Relaxed structures from a DFT study of Ga on C's site in C (Fd-3m)

They can include metastable forms, forms that only their symmetry keeps from distorting, and reference structures, such as a clean host or a free molecule. Many lattices were held, and may come from another functional. Learned potentials proposed many of the starting structures, and made any amorphous part.

A supercell with the defect (215 C and 1 Ga atoms, charge -1), relaxed in r2SCAN:
216
Lattice="0 0 10.6793 0 -10.6793 0 10.6793 0 0" pbc="T T T"
C 4.143 -6.813 0.306
C 2.087 -4.756 0.306
C 0.442 -10.237 0.445
C 4.007 -10.238 0.443
C 7.572 -10.242 0.445
C 2.227 -8.461 0.447
C 5.815 -8.485 0.446
C 9.342 -8.458 0.445
C 0.439 -6.673 0.446
C 7.568 -6.677 0.443
C 5.791 -4.896 0.447
C 9.341 -4.893 0.443
C 0.414 -3.084 0.446
C 4.003 -3.109 0.446
C 7.567 -3.111 0.444
C 2.223 -1.332 0.443
C 5.788 -1.332 0.445
C 9.337 -1.328 0.445
C 6.691 -9.36 1.332
C 10.218 -9.36 1.338
C 3.115 -9.348 1.335
C 4.931 -7.601 1.311
C 8.454 -7.566 1.335
Ga 3.115 -5.784 1.335
C 6.679 -5.785 1.335
C 10.23 -5.785 1.335
C 1.298 -3.968 1.31
C 8.454 -4.003 1.335
C 3.115 -2.221 1.335
C 6.691 -2.209 1.338
C 10.218 -2.209 1.332
C 1.333 -0.445 1.335
C 4.896 -0.445 1.335
C 8.454 -0.445 1.335
C 1.298 -7.601 1.36
C 4.931 -3.968 1.359
C 2.223 -10.238 2.227
C 5.788 -10.237 2.225
C 9.337 -10.242 2.225
C 0.414 -8.486 2.223
C 4.003 -8.461 2.223
C 7.567 -8.458 2.225
C 5.791 -6.673 2.223
C 9.341 -6.677 2.227
C 0.439 -4.897 2.223
C 7.568 -4.893 2.227
C 2.227 -3.109 2.223
C 5.816 -3.084 2.223
C 9.342 -3.111 2.225
C 0.442 -1.333 2.225
C 4.007 -1.332 2.227
C 7.572 -1.328 2.225
C 2.087 -6.813 2.363
C 4.143 -4.756 2.363
C 1.328 -9.357 3.121
C 4.894 -9.345 3.114
C 8.453 -9.347 3.117
C 6.676 -7.564 3.114
C 10.222 -7.571 3.121
C 8.455 -5.785 3.117
C 6.687 -3.998 3.121
C 10.233 -4.006 3.114
C 1.336 -2.224 3.114
C 4.901 -2.212 3.121
C 8.456 -2.222 3.117
C 3.115 -0.445 3.117
C 6.677 -0.443 3.117
C 10.232 -0.447 3.117
C 3.09 -7.601 3.152
C 1.298 -5.809 3.151
C 4.931 -5.76 3.152
C 3.139 -3.968 3.151
C 0.442 -10.24 4.008
C 4.005 -10.237 4.008
C 7.564 -10.234 4.005
C 2.227 -8.486 4.036
C 5.784 -8.453 4.003
C 9.339 -8.458 4.008
C 0.414 -6.673 4.035
C 4.003 -6.673 4.011
C 7.567 -6.675 4.008
C 2.227 -4.897 4.011
C 5.816 -4.896 4.035
C 9.342 -4.895 4.008
C 0.446 -3.116 4.003
C 4.003 -3.084 4.035
C 7.57 -3.112 4.008
C 2.225 -1.333 4.008
C 5.788 -1.33 4.008
C 9.345 -1.336 4.005
C 3.112 -9.361 4.911
C 6.674 -9.344 4.894
C 10.232 -9.346 4.897
C 1.328 -7.571 4.907
C 4.894 -7.564 4.896
C 8.453 -7.566 4.897
C 3.115 -5.785 4.899
C 6.691 -5.782 4.911
C 10.218 -5.788 4.911
C 1.336 -4.005 4.896
C 4.901 -3.998 4.907
C 8.456 -4.003 4.897
C 3.118 -2.209 4.911
C 6.677 -2.223 4.897
C 10.235 -2.225 4.894
C 1.333 -0.447 4.897
C 4.897 -0.443 4.897
C 8.454 -0.445 4.895
C 2.225 -10.242 5.792
C 5.786 -10.234 5.784
C 9.344 -10.235 5.785
C 0.442 -8.458 5.79
C 4.005 -8.458 5.787
C 7.564 -8.455 5.784
C 2.223 -6.677 5.788
C 5.788 -6.675 5.787
C 9.337 -6.675 5.792
C 0.442 -4.895 5.787
C 4.007 -4.893 5.788
C 7.572 -4.895 5.792
C 2.225 -3.111 5.787
C 5.788 -3.112 5.79
C 9.345 -3.114 5.784
C 0.444 -1.336 5.784
C 4.005 -1.328 5.792
C 7.565 -1.334 5.785
C 1.333 -9.347 6.676
C 4.897 -9.347 6.673
C 8.454 -9.345 6.675
C 3.115 -7.566 6.675
C 6.677 -7.566 6.673
C 10.232 -7.566 6.676
C 1.333 -5.785 6.675
C 4.896 -5.785 6.675
C 8.454 -5.785 6.675
C 3.115 -4.003 6.675
C 6.677 -4.003 6.676
C 10.232 -4.003 6.673
C 1.333 -2.222 6.673
C 4.897 -2.222 6.676
C 8.454 -2.224 6.675
C 3.115 -0.445 6.675
C 6.675 -0.445 6.675
C 10.234 -0.445 6.675
C 0.444 -10.234 7.565
C 4.005 -10.242 7.557
C 7.565 -10.235 7.564
C 2.225 -8.458 7.562
C 5.788 -8.458 7.559
C 9.345 -8.456 7.565
C 0.442 -6.675 7.562
C 4.007 -6.677 7.561
C 7.572 -6.674 7.557
C 2.223 -4.893 7.561
C 5.788 -4.895 7.562
C 9.337 -4.895 7.557
C 0.442 -3.112 7.559
C 4.005 -3.111 7.562
C 7.564 -3.114 7.565
C 2.225 -1.328 7.557
C 5.786 -1.336 7.565
C 9.344 -1.334 7.564
C 3.118 -9.36 8.438
C 4.901 -7.571 8.442
C 6.691 -5.788 8.438
C 10.218 -5.782 8.438
C 1.328 -3.998 8.442
C 3.112 -2.209 8.438
C 6.676 -9.346 8.453
C 10.235 -9.344 8.455
C 1.336 -7.564 8.453
C 8.456 -7.566 8.452
C 3.115 -5.785 8.45
C 4.894 -4.005 8.453
C 8.453 -4.003 8.452
C 6.674 -2.225 8.455
C 10.232 -2.223 8.453
C 1.333 -0.443 8.452
C 4.897 -0.447 8.452
C 8.454 -0.445 8.454
C 2.225 -10.237 9.341
C 5.788 -10.24 9.341
C 9.345 -10.234 9.343
C 0.446 -8.453 9.345
C 4.003 -8.485 9.314
C 7.57 -8.458 9.341
C 2.227 -6.673 9.338
C 5.816 -6.673 9.313
C 9.342 -6.675 9.341
C 0.414 -4.896 9.313
C 4.003 -4.896 9.338
C 7.567 -4.895 9.341
C 2.227 -3.084 9.313
C 5.784 -3.116 9.345
C 9.339 -3.112 9.341
C 0.442 -1.33 9.341
C 4.005 -1.332 9.341
C 7.564 -1.336 9.343
C 4.901 -9.357 10.228
C 1.336 -9.346 10.235
C 8.456 -9.347 10.232
C 3.139 -7.601 10.198
C 6.687 -7.571 10.228
C 10.233 -7.564 10.235
C 1.298 -5.76 10.197
C 4.931 -5.809 10.198
C 8.454 -5.785 10.233
C 3.09 -3.968 10.197
C 6.676 -4.005 10.235
C 10.222 -3.998 10.228
C 1.328 -2.212 10.228
C 4.894 -2.224 10.235
C 8.453 -2.222 10.232
C 3.115 -0.445 10.233
C 6.677 -0.447 10.232
C 10.232 -0.443 10.232
